Relaxed structures: Fm-3m Au(111) on R-3c TeO3(01-12)

10 cells of Au(111) on 3 of TeO3(01-12), with [1-21] along [01-1-1]; the film is strained by +2.9% and +0.8% in the plane and −2.4% along its normal. The learned potential PET-MAD placed the film on the substrate, for up to three pairs of terminations. DFT then relaxed up to 6 Å on each side of the interface, with the rest of the substrate held and the rest of the film rigid, and the same atoms of each slab alone.

The interface (Au50O108Te36), relaxed in r2SCAN+rVV10:
194
Lattice="0 5.1811 0 -14.6491 0 0 0 0 46.08" pbc="T T F"
O -12.841 4.127 7.013
O -7.958 4.127 7.013
O -3.075 4.127 7.013
O -11.181 2.418 8.184
O -6.298 2.418 8.184
O -1.415 2.418 8.184
O -10.513 5.045 8.287
O -5.63 5.045 8.287
O -0.747 5.045 8.287
Te -12.195 4.055 8.688
Te -7.312 4.055 8.688
Te -2.429 4.055 8.688
Te -9.78 1.45 9.036
Te -4.897 1.45 9.036
Te -0.014 1.45 9.036
O -13.001 0.573 9.322
O -8.118 0.573 9.322
O -3.235 0.573 9.322
O -13.738 3.06 9.417
O -8.855 3.06 9.417
O -3.972 3.06 9.417
O -11.514 3.898 10.554
O -6.631 3.898 10.554
O -1.748 3.898 10.554
O -10.563 1.294 10.721
O -5.68 1.294 10.721
O -0.796 1.294 10.721
O -13.081 2.102 11.896
O -8.198 2.102 11.896
O -3.315 2.102 11.896
O -13.793 4.711 11.879
O -8.91 4.711 11.879
O -4.027 4.711 11.879
Te -12.205 3.747 12.39
Te -7.322 3.747 12.39
Te -2.439 3.747 12.39
Te -14.645 1.151 12.469
Te -9.762 1.151 12.469
Te -4.879 1.151 12.469
O -11.33 0.186 12.944
O -6.447 0.186 12.944
O -1.564 0.186 12.944
O -10.644 2.777 12.944
O -5.761 2.777 12.944
O -0.878 2.777 12.944
O -13.963 1.013 14.219
O -9.08 1.013 14.219
O -4.197 1.013 14.219
O -12.894 3.604 14.219
O -8.011 3.604 14.219
O -3.128 3.604 14.219
O -11.33 1.84 15.495
O -6.447 1.84 15.495
O -1.564 1.84 15.495
O -10.644 4.431 15.495
O -5.761 4.431 15.495
O -0.878 4.431 15.495
Te -9.766 0.869 15.993
Te -4.883 0.869 15.993
Te 0 0.869 15.993
Te -12.208 3.459 15.993
Te -7.325 3.459 15.993
Te -2.442 3.459 15.993
O -13.772 2.487 16.492
O -8.889 2.487 16.492
O -4.005 2.487 16.492
O -13.085 5.078 16.492
O -8.202 5.078 16.492
O -3.319 5.078 16.492
O -10.453 0.724 17.767
O -5.57 0.724 17.767
O -0.687 0.724 17.767
O -11.521 3.314 17.767
O -6.638 3.314 17.767
O -1.755 3.314 17.767
O -13.085 1.551 19.043
O -8.202 1.551 19.043
O -3.319 1.551 19.043
O -13.772 4.141 19.043
O -8.889 4.141 19.043
O -4.005 4.141 19.043
Te -9.766 0.579 19.541
Te -4.883 0.579 19.541
Te 0 0.579 19.541
Te -12.208 3.17 19.541
Te -7.325 3.17 19.541
Te -2.442 3.17 19.541
O -10.644 2.198 20.04
O -5.761 2.198 20.04
O -0.878 2.198 20.04
O -11.33 4.788 20.04
O -6.447 4.788 20.04
O -1.564 4.788 20.04
O -13.963 0.434 21.315
O -9.08 0.434 21.315
O -4.197 0.434 21.315
O -12.894 3.025 21.315
O -8.011 3.025 21.315
O -3.128 3.025 21.315
O -11.33 1.261 22.591
O -6.447 1.261 22.591
O -1.564 1.261 22.591
O -10.644 3.852 22.591
O -5.761 3.852 22.591
O -0.878 3.852 22.591
Te -9.767 0.291 23.092
Te -4.883 0.29 23.097
Te 0 0.292 23.083
Te -12.202 2.88 23.115
Te -7.32 2.881 23.118
Te -2.435 2.88 23.099
O -13.782 1.92 23.584
O -8.902 1.923 23.59
O -4.012 1.922 23.591
O -13.079 4.511 23.59
O -8.193 4.513 23.592
O -3.304 4.509 23.587
O -0.735 0.175 24.84
O -5.582 0.147 24.874
O -10.5 0.165 24.855
O -11.514 2.746 24.922
O -1.711 2.748 24.883
O -6.627 2.755 24.926
O -13.022 0.842 25.984
O -8.122 0.822 25.977
O -3.217 0.885 25.992
O -13.842 3.465 26.008
O -8.957 3.471 26.026
O -4.012 3.508 26.021
Te -2.444 2.542 26.631
Te -14.582 5.112 26.551
Te -9.694 5.111 26.574
Te -4.774 5.142 26.607
Te -12.263 2.513 26.683
Te -7.372 2.483 26.684
O -10.545 1.531 27.241
O -5.592 1.56 27.203
O -1.482 4.175 27.175
O -0.828 1.519 27.26
O -11.234 4.166 27.275
O -6.259 4.155 27.347
O -13.852 4.942 28.331
O -8.887 5.057 28.344
O -3.916 5.058 28.359
Au -13.245 1.605 29.417
Au -3.037 3.346 29.379
Au -7.528 1.273 29.58
Au -1.635 1.074 29.736
Au -10.527 1.201 29.729
Au -11.884 3.95 29.727
Au -6.16 3.862 29.682
Au -4.806 1.269 29.81
Au -9.062 3.557 29.845
Au -0.281 3.772 29.858
Au -9.041 2.053 32.041
Au -3.161 2.094 31.967
Au -0.228 2.06 31.988
Au -11.994 2.155 31.955
Au -6.147 2.16 31.988
Au -4.619 4.635 31.952
Au -1.79 4.648 31.999
Au -10.492 4.718 32.028
Au -13.406 4.786 31.972
Au -7.528 4.762 31.971
Au -11.962 0.408 34.279
Au -9.032 0.408 34.279
Au -6.102 0.408 34.279
Au -3.172 0.408 34.279
Au -0.242 0.408 34.279
Au -13.427 2.999 34.279
Au -10.497 2.999 34.279
Au -7.567 2.999 34.279
Au -4.637 2.999 34.279
Au -1.708 2.999 34.279
Au -13.427 1.283 36.585
Au -10.497 1.283 36.585
Au -7.567 1.283 36.585
Au -4.637 1.283 36.585
Au -1.707 1.283 36.585
Au -11.962 3.874 36.585
Au -9.032 3.874 36.585
Au -6.102 3.874 36.585
Au -3.172 3.874 36.585
Au -0.242 3.874 36.585
Au -11.961 2.153 38.943
Au -9.031 2.153 38.943
Au -6.101 2.153 38.943
Au -3.171 2.153 38.943
Au -0.241 2.153 38.943
Au -13.425 4.743 38.943
Au -10.496 4.743 38.943
Au -7.566 4.743 38.943
Au -4.636 4.743 38.943
Au -1.706 4.743 38.943

The strained slab of Fm-3m Au(111) alone (Au50), relaxed in r2SCAN+rVV10:
50
Lattice="0 5.1811 0 -14.6491 0 0 0 0 22.4" pbc="T T F"
Au -13.41 1.257 6.586
Au -10.481 1.256 6.588
Au -7.55 1.258 6.589
Au -4.619 1.253 6.587
Au -1.689 1.255 6.586
Au -11.944 3.848 6.587
Au -9.014 3.847 6.588
Au -6.082 3.846 6.588
Au -3.154 3.845 6.587
Au -0.223 3.845 6.586
Au -11.944 2.131 8.909
Au -9.015 2.129 8.909
Au -6.084 2.13 8.909
Au -3.154 2.129 8.909
Au -0.225 2.13 8.909
Au -13.409 4.722 8.909
Au -10.479 4.72 8.91
Au -7.548 4.72 8.909
Au -4.618 4.72 8.909
Au -1.689 4.72 8.909
Au -11.943 0.417 11.2
Au -9.013 0.417 11.2
Au -6.084 0.417 11.2
Au -3.154 0.417 11.2
Au -0.224 0.417 11.2
Au -13.408 3.008 11.2
Au -10.478 3.008 11.2
Au -7.548 3.008 11.2
Au -4.619 3.008 11.2
Au -1.689 3.008 11.2
Au -13.408 1.292 13.506
Au -10.478 1.292 13.506
Au -7.548 1.292 13.506
Au -4.619 1.292 13.506
Au -1.689 1.292 13.506
Au -11.943 3.883 13.506
Au -9.013 3.883 13.506
Au -6.083 3.883 13.506
Au -3.154 3.883 13.506
Au -0.224 3.883 13.506
Au -11.942 2.162 15.865
Au -9.012 2.162 15.865
Au -6.082 2.162 15.865
Au -3.152 2.162 15.865
Au -0.223 2.162 15.865
Au -13.407 4.752 15.865
Au -10.477 4.752 15.865
Au -7.547 4.752 15.865
Au -4.617 4.752 15.865
Au -1.688 4.752 15.865
